Relaxed structures: P-3m1 SrMg2Sb2(0001) on C2/c Lu2SiO5(11-1)

4 cells of SrMg2Sb2(0001) on 1 of Lu2SiO5(11-1), with [1-100] along [1-10]; the film is strained by −1.0% and −4.7% in the plane and +1.9% along its normal. The learned potential PET-MAD placed the film on the substrate, for up to three pairs of terminations. DFT then relaxed up to 6 Å on each side of the interface, with the rest of the substrate held and the rest of the film rigid, and the same atoms of each slab alone.

The interface (32 Lu, 24 Mg, 80 O, 24 Sb, 16 Si and 12 Sr atoms), relaxed in r2SCAN+rVV10:
188
Lattice="7.7949 0 0 -0.1681 9.3127 0 0 0 60.48" pbc="T T F"
O 3.351 8.347 7.838
O 0.935 3.575 7.993
Lu 3.955 6.334 8.207
O 0.487 0.863 8.542
O 5.238 4.662 8.612
O 2.917 1.814 8.697
Lu 1.32 8.329 8.685
Si 1.365 2.218 8.751
O 2.158 6.203 9.136
Lu 4.29 0.449 9.375
O 7.358 7.1 9.434
Lu 0.434 4.937 9.502
O 5.321 2.286 10.021
Si 5.157 3.9 10.025
O 4.708 7.141 9.984
O 1.047 2.714 10.352
Si 6.204 7.616 10.469
O 2.409 8.711 10.459
O 6.014 9.218 10.553
O 6.543 4.283 10.876
O 3.869 4.375 10.924
Lu 7.049 1.829 11.329
Lu 3.077 6.433 11.373
O 1.301 5.29 11.563
O 6.37 7.039 11.978
Si 2.051 9.252 11.967
Lu 2.283 3.304 12.06
O 0.656 0.202 12.18
O 3.123 1.267 12.169
Lu 7.297 5.178 12.719
O 2.678 8.057 12.863
O 0.356 3.135 13.015
O 6.133 1.327 13.255
O 3.627 5.735 13.435
Lu 6.776 8.572 13.53
O 3.398 3.175 14.049
Lu 4.197 1.124 14.112
O 5.827 4.277 14.088
O 0.074 6.772 14.174
Si 4.251 4.528 14.326
O 4.987 8.494 14.678
Lu 7.171 2.655 14.85
Lu 3.224 7.341 14.918
O 2.568 0.094 15.184
O 7.661 0.177 15.392
O 0.272 4.577 15.633
Si 0.128 6.194 15.691
O 5.318 1.778 15.884
O 3.912 5.032 15.852
Si 1.307 0.616 16.046
O 1.164 2.233 16.104
O 1.569 6.633 16.345
O 6.662 6.716 16.552
Lu 5.838 8.781 16.818
Lu 2.059 4.154 16.886
O 4.075 7.629 17.059
Si 4.979 2.282 17.41
O 1.362 0.038 17.562
O 3.403 2.534 17.649
Lu 5.033 5.686 17.624
O 5.832 3.635 17.688
Lu 2.286 7.551 18.207
O 5.603 1.075 18.302
O 3.097 5.482 18.482
O 1.102 3.691 18.719
O 6.391 8.098 18.9
Lu 1.913 1.622 18.994
O 6.162 5.538 19.513
Lu 6.961 3.487 19.577
O 0.796 6.64 19.552
O 2.837 9.135 19.639
Si 7.014 6.891 19.791
O 0.123 1.544 20.143
Lu 2.14 5.019 20.315
Lu 6.156 0.392 20.383
O 5.332 2.457 20.649
O 2.63 2.54 20.857
O 3.035 6.94 21.098
Si 2.892 8.557 21.155
O 0.287 4.141 21.349
O 6.676 7.395 21.317
Si 4.071 2.979 21.51
O 3.927 4.596 21.568
O 4.333 8.996 21.809
O 1.631 9.079 22.017
Lu 0.974 1.832 22.283
Lu 4.822 6.518 22.351
O 7.007 0.679 22.523
Si -0.052 4.645 22.875
O 4.125 2.401 23.027
O 6.167 4.897 23.113
Lu 0.002 8.049 23.089
O 0.801 5.998 23.153
Lu 5.218 0.601 23.672
O 0.571 3.438 23.766
O 5.866 7.846 23.944
O 3.888 6.039 24.205
O 1.518 1.136 24.384
Lu 4.716 3.977 24.455
O 1.093 7.911 25.022
O 3.56 8.971 24.989
O 5.663 2.126 25.121
Lu 1.924 5.869 25.054
Si 2 9.247 25.261
O 2.862 3.907 25.548
Lu 4.907 7.364 25.793
Lu 1.063 2.75 25.851
O 0.325 4.838 26.133
O 5.454 4.775 26.407
O 5.82 9.275 26.633
Si 5.758 1.574 26.653
O 1.861 0.383 26.807
O 3.078 6.516 26.835
O 6.646 6.912 27.01
Si 6.884 5.309 27.088
O 7.186 2.156 27.177
O 4.451 2.064 27.482
Lu 3.624 4.118 27.52
Lu -0.059 8.696 27.669
O 1.914 2.933 27.957
Si 2.708 6.88 28.425
O 7.11 4.798 28.607
O 1.096 7.062 28.569
Lu 2.866 1.035 28.709
O 3.467 8.261 28.847
Lu 0.077 2.862 29.09
O 3.269 5.505 29.125
O 0.751 0.732 29.197
Mg 0.196 6.019 30.204
Mg 3.858 4.485 30.784
Mg 4.144 8.312 30.803
Sb 5.313 1.738 30.932
Mg 0.253 0.732 31.116
Sb 1.428 3.535 31.68
Sb 5.638 6.221 31.836
Sb 1.587 8.039 32.017
Sr 2.962 1.281 33.74
Sr 6.717 3.681 33.737
Sr 2.905 5.892 33.923
Sr 6.791 8.217 34.039
Sb 0.345 1.277 35.921
Sb 4.201 3.605 35.921
Sb 0.261 5.934 35.921
Sb 4.117 8.262 35.921
Mg 5.517 1.292 36.864
Mg 1.578 3.62 36.864
Mg 5.433 5.948 36.864
Mg 1.494 8.276 36.864
Mg 0.374 1.267 38.837
Mg 4.229 3.595 38.837
Mg 0.29 5.923 38.837
Mg 4.145 8.251 38.837
Sb 5.544 1.279 39.779
Sb 1.605 3.607 39.779
Sb 5.46 5.935 39.779
Sb 1.52 8.264 39.779
Sr 2.945 1.279 41.836
Sr 6.8 3.607 41.836
Sr 2.861 5.935 41.836
Sr 6.716 8.263 41.836
Sb 0.345 1.277 43.892
Sb 4.201 3.605 43.892
Sb 0.261 5.934 43.892
Sb 4.117 8.262 43.892
Mg 5.517 1.292 44.834
Mg 1.578 3.62 44.834
Mg 5.433 5.948 44.834
Mg 1.494 8.276 44.834
Mg 0.374 1.267 46.807
Mg 4.229 3.595 46.807
Mg 0.29 5.923 46.807
Mg 4.145 8.251 46.807
Sb 5.544 1.279 47.749
Sb 1.605 3.607 47.749
Sb 5.46 5.935 47.749
Sb 1.52 8.264 47.749
Sr 2.926 1.287 49.793
Sr 6.781 3.616 49.793
Sr 2.842 5.944 49.793
Sr 6.697 8.272 49.793
Sb 0.326 1.29 51.933
Sb 4.181 3.618 51.933
Sb 0.242 5.947 51.933
Sb 4.097 8.275 51.933
Mg 5.493 1.305 52.594
Mg 1.553 3.633 52.594
Mg 5.409 5.962 52.594
Mg 1.469 8.29 52.594

The strained slab of P-3m1 SrMg2Sb2(0001) alone (24 Mg, 24 Sb and 12 Sr atoms), relaxed in r2SCAN+rVV10:
60
Lattice="7.7949 0 0 -0.1681 9.3127 0 0 0 34.56" pbc="T T F"
Mg 0.337 1.24 6.521
Mg 4.192 3.568 6.521
Mg 0.253 5.896 6.521
Mg 4.108 8.225 6.521
Sb 5.503 1.255 7.182
Sb 1.564 3.584 7.182
Sb 5.419 5.912 7.182
Sb 1.48 8.24 7.182
Sr 2.902 1.256 9.322
Sr 6.757 3.584 9.322
Sr 2.818 5.912 9.322
Sr 6.673 8.24 9.322
Sb 0.285 1.265 11.366
Sb 4.141 3.593 11.366
Sb 0.201 5.921 11.366
Sb 4.056 8.25 11.366
Mg 5.457 1.279 12.308
Mg 1.517 3.608 12.308
Mg 5.373 5.936 12.308
Mg 1.433 8.264 12.308
Mg 0.314 1.255 14.281
Mg 4.169 3.583 14.281
Mg 0.23 5.911 14.281
Mg 4.085 8.239 14.281
Sb 5.484 1.267 15.223
Sb 1.544 3.595 15.223
Sb 5.4 5.923 15.223
Sb 1.46 8.252 15.223
Sr 2.884 1.267 17.281
Sr 6.74 3.595 17.281
Sr 2.8 5.923 17.281
Sr 6.656 8.251 17.281
Sb 0.285 1.265 19.337
Sb 4.141 3.593 19.337
Sb 0.201 5.921 19.337
Sb 4.056 8.25 19.337
Mg 5.457 1.279 20.279
Mg 1.517 3.608 20.279
Mg 5.373 5.936 20.279
Mg 1.433 8.264 20.279
Mg 0.314 1.255 22.252
Mg 4.169 3.583 22.252
Mg 0.23 5.911 22.252
Mg 4.085 8.239 22.252
Sb 5.484 1.267 23.194
Sb 1.544 3.595 23.194
Sb 5.4 5.923 23.194
Sb 1.46 8.252 23.194
Sr 2.866 1.275 25.238
Sr 6.721 3.603 25.238
Sr 2.782 5.932 25.238
Sr 6.637 8.26 25.238
Sb 0.266 1.278 27.378
Sb 4.121 3.606 27.378
Sb 0.182 5.934 27.378
Sb 4.037 8.263 27.378
Mg 5.432 1.293 28.039
Mg 1.493 3.621 28.039
Mg 5.348 5.949 28.039
Mg 1.409 8.278 28.039
